Relaxed crystal structures

Pb2HgO2Cl2 (C2/m), relaxed in HSE06:
{"group": "C2/m", "cell": {"a": 11.916, "b": 3.942, "c": 8.174, "beta": 123.09}, "sites": [["Hg", "2a", 0, 0, 0], ["Pb", "4i", 0.8207, 0, 0.2331], ["O", "4i", 0.1889, 0, 0.0583], ["Cl", "4i", 0.5506, 0, 0.3248]]}

PbAuCl2F (Cmme), relaxed in HSE06:
{"group": "Cmme", "cell": {"a": 5.86, "b": 5.787, "c": 15.28}, "sites": [["F", "4a", 0.25, 0, 0], ["Pb", "4g", 0, 0.25, 0.0971], ["Cl", "4g", 0, 0.25, 0.8312], ["Cl", "4g", 0, 0.25, 0.3793], ["Au", "4d", 0, 0, 0.5]]}

Pb2CdO2Cl2 (C2/m), relaxed in HSE06:
{"group": "C2/m", "cell": {"a": 12.424, "b": 3.844, "c": 7.772, "beta": 120.35}, "sites": [["Cd", "2a", 0, 0, 0], ["Pb", "4i", 0.8054, 0, 0.2267], ["O", "4i", 0.1917, 0, 0.0644], ["Cl", "4i", 0.5544, 0, 0.2831]]}

PbAu2Cl4 (P4/mmm), relaxed in HSE06:
{"group": "P4/mmm", "cell": {"a": 5.161, "c": 7.8}, "sites": [["Pb", "1a", 0, 0, 0], ["Au", "2e", 0, 0.5, 0.5], ["Cl", "4i", 0, 0.5, 0.2071]]}

PbAu2Cl4 (P-1), relaxed in HSE06:
{"group": "P-1", "cell": {"a": 4.707, "b": 6.495, "c": 8.14, "alpha": 72.07, "beta": 66.98, "gamma": 89.12}, "sites": [["Pb", "1a", 0, 0, 0], ["Au", "1b", 0, 0, 0.5], ["Au", "1g", 0, 0.5, 0.5], ["Cl", "2i", 0.3593, 0.1216, 0.1907], ["Cl", "2i", 0.8478, 0.5659, 0.2547]]}

PbHgOCl2 (Pmma), relaxed in HSE06:
{"group": "Pmma", "cell": {"a": 6.616, "b": 3.968, "c": 8.74}, "sites": [["Hg", "2a", 0, 0, 0], ["O", "2e", 0.25, 0, 0.1453], ["Pb", "2f", 0.25, 0.5, 0.3265], ["Cl", "2f", 0.25, 0.5, 0.8227], ["Cl", "2c", 0, 0, 0.5]]}

PbCdOCl2 (C2/m), relaxed in HSE06:
{"group": "C2/m", "cell": {"a": 12.679, "b": 3.838, "c": 9.324, "beta": 90.39}, "sites": [["Cd", "2a", 0, 0, 0], ["Cd", "2d", 0, 0.5, 0.5], ["Pb", "4i", 0.2669, 0, 0.163], ["O", "4i", 0.8321, 0, 0.0448], ["Cl", "4i", 0.5441, 0, 0.2032], ["Cl", "4i", 0.8669, 0, 0.4579]]}

PbThCl3F3 (P-6), relaxed in HSE06:
{"group": "P-6", "cell": {"a": 7.26, "c": 3.79}, "sites": [["Th", "1c", "1/3", "2/3", 0], ["Pb", "1f", "2/3", "1/3", 0.5], ["Cl", "3j", 0.3353, 0.2728, 0], ["F", "3k", 0.5297, 0.6569, 0.5]]}

LiPbOCl (C2/m), relaxed in HSE06:
{"group": "C2/m", "cell": {"a": 13.631, "b": 3.618, "c": 7.133, "beta": 109.56}, "sites": [["Li", "4i", 0.0379, 0, 0.2603], ["O", "4i", 0.1825, 0, 0.3685], ["Pb", "4i", 0.7637, 0, 0.2987], ["Cl", "2b", 0, 0.5, 0], ["Cl", "2d", 0, 0.5, 0.5]]}

Li4Pb2O3Cl2 (C2/m), relaxed in HSE06:
{"group": "C2/m", "cell": {"a": 13.166, "b": 3.495, "c": 10.778, "beta": 128.72}, "sites": [["O", "2a", 0, 0, 0], ["Li", "4i", 0.5814, 0, 0.1424], ["Li", "4i", 0.1482, 0, 1.0158], ["Cl", "4i", 0.7954, 0, 0.1708], ["O", "4i", 0.6584, 0, 0.3643], ["Pb", "4i", 0.1185, 0, 0.4605]]}
